Relaxed point defects in Sc3Ti3C5 (Cm)

Each is one defect in a periodic cell, named by the atoms that it adds and removes. Nearby atoms may have rearranged, and its site needn't be the most stable one. Unless it was free, the lattice is the bulk crystal's, which may come from another functional.

One interstitial H atom (C20HSc12Ti12, net moment 2.7 μB), relaxed in r2SCAN with the lattice free:
45
Lattice="4.6263 -4.7881 -5.2384 9.2525 0 -10.4768 1.8255 9.5763 10.4603" pbc="T T T"
Ti 11.047 -1.759 -11.841
H 12.056 -0.001 -10.401
Sc 10.154 -0.001 -9.088
C 8.355 -3.218 -7.756
C 8.368 -0.001 -7.755
C 11.123 1.571 -7.756
Ti 6.42 -3.032 -6.602
Ti 9.187 -1.765 -6.618
Ti 6.708 -0.001 -6.638
Ti 9.187 1.762 -6.618
Ti 11.953 3.022 -6.622
C 7.436 -1.605 -5.357
C 7.436 1.602 -5.357
C 10.202 3.184 -5.361
Sc 5.619 -1.659 -3.922
Sc 5.619 1.656 -3.922
Sc 8.381 3.143 -3.941
Sc 8.275 -0.001 -3.839
Sc 11.052 4.787 -3.838
C 3.729 -1.573 -2.517
C 6.505 -0.001 -2.517
C 9.267 1.57 -2.523
C 6.497 3.215 -2.518
C 9.279 4.787 -2.52
C 12.039 6.361 -2.524
Ti 4.838 -0.001 -1.394
Ti 7.326 1.764 -1.383
Ti 10.098 3.019 -1.389
Ti 7.618 4.787 -1.404
Ti 10.098 6.555 -1.389
C 5.576 1.602 -0.123
C 8.346 3.184 -0.128
C 8.346 6.39 -0.128
C 11.116 7.973 -0.132
Sc 3.754 1.643 1.298
Sc 6.535 3.122 1.308
Sc 6.535 6.452 1.308
Sc 9.307 7.913 1.303
Sc 9.188 4.787 1.388
C 4.641 3.216 2.715
C 7.421 4.787 2.71
C 7.413 8.001 2.714
Ti 5.757 4.787 3.825
C 6.49 6.389 5.107
Sc 4.681 6.449 6.541
